Relaxed structures: BaZrO3/SrZr0.75Ge0.25O3 on LaInO3(001)

Each layer is strained to the substrate's lattice, and an alloy is one ordered cell. In a superlattice, the layers' middles were held while the interfaces relaxed.

A superlattice of the two layers (Ba11Ge3O72Sr13Zr21), relaxed in r2SCAN:
120
Lattice="5.839 0 0 0 5.839 0 -0.0478 -0.0351 49.3568" pbc="T T T"
Zr 5.836 0.009 0.038
O 4.142 1.242 0.043
O 4.604 4.151 0.129
O 0.074 0.031 2.144
Ba 0.001 2.91 2.142
O 2.83 2.901 2.108
Ba 2.928 5.827 2.133
O 4.521 1.597 4.236
Zr 2.913 2.912 4.246
O 4.239 4.513 4.215
O 1.614 1.301 4.302
O 1.309 4.223 4.283
Zr 0.007 5.835 4.268
Ba -0.002 2.915 6.384
O 2.936 2.925 6.38
Ba 2.923 5.832 6.383
O 5.82 5.834 6.387
Zr 0 0 8.51
O 4.223 1.303 8.51
O 1.303 1.616 8.51
Zr 2.92 2.92 8.51
O 4.536 4.223 8.51
O 1.616 4.536 8.51
O 0 0 10.638
Ba 2.92 0 10.638
Ba 0 2.92 10.638
O 2.92 2.92 10.638
Zr 0 0 12.765
O 1.616 1.303 12.765
O 4.536 1.616 12.765
Zr 2.919 2.92 12.765
O 1.303 4.223 12.765
O 4.223 4.536 12.765
O 0 0 14.893
Ba 2.919 0 14.893
Ba 0 2.92 14.893
O 2.919 2.92 14.893
Zr 0.003 0 17.009
O 4.231 1.314 17.031
O 1.306 1.613 17.005
Zr 2.916 2.922 17.016
O 4.529 4.23 17.018
O 1.613 4.535 16.989
Ba 2.92 0.005 19.141
Ba 0.004 2.928 19.112
O 2.87 2.932 19.138
O 0.033 5.81 19.13
O 4.57 1.655 21.135
Zr -0.006 0.007 21.244
O 1.658 1.252 21.337
Zr 2.925 2.918 21.268
O 1.281 4.203 21.314
O 4.164 4.584 21.283
Sr 2.967 0.058 23.329
O 5.644 0.055 23.33
Ba -0.002 2.934 23.344
O 3.034 2.776 23.367
O 1.735 4.64 25.188
Zr 0.002 0.005 25.399
O 1.194 1.712 25.426
Zr 2.907 2.923 25.468
O 4.124 1.2 25.6
O 4.61 4.13 25.565
O 0.306 5.683 27.421
Sr 0.012 2.965 27.514
Sr 2.879 5.805 27.491
O 2.661 2.989 27.561
O 4.337 1.526 29.21
O 4.299 4.333 29.227
Zr -0.019 0.048 29.402
Ge 2.914 2.98 29.422
O 1.502 1.521 29.57
O 1.523 4.329 29.64
Sr 2.913 0.087 31.325
O 3.2 2.882 31.283
Sr -0.02 3.021 31.313
O 5.474 5.7 31.384
O 1.199 1.699 33.116
O 1.699 4.616 33.217
Zr -0.018 -0.013 33.385
Zr 2.901 2.906 33.385
O 4.104 1.196 33.554
O 4.604 4.114 33.655
O 0.33 0.129 35.393
Sr -0.015 2.821 35.47
O 2.604 2.869 35.501
Sr 2.888 5.755 35.451
O 4.314 4.284 37.128
O 4.28 1.48 37.221
Zr -0.026 -0.019 37.378
Ge 2.894 2.901 37.378
O 1.508 4.321 37.535
O 1.473 1.517 37.628
Sr 2.899 0.046 39.305
O 3.183 2.933 39.255
Sr -0.037 2.98 39.287
O 5.457 5.672 39.363
O 1.184 1.691 41.097
O 1.687 4.61 41.215
Zr -0.035 -0.023 41.372
Zr 2.888 2.895 41.367
O 4.081 1.179 41.525
O 4.597 4.098 41.64
O 0.299 0.152 43.379
Sr 2.863 5.765 43.438
Sr -0.03 2.811 43.465
O 2.606 2.836 43.481
O 4.275 4.303 45.133
O 4.275 1.491 45.242
Ge 2.856 2.876 45.353
Zr 5.794 5.796 45.367
O 1.457 4.283 45.474
O 1.479 1.486 45.605
O 3.103 2.968 47.22
Sr 2.902 -0.017 47.285
Sr 5.764 2.935 47.285
O 5.527 5.694 47.365
O 1.185 1.658 49.191
Zr 2.881 2.897 49.321
O 1.638 4.582 49.253
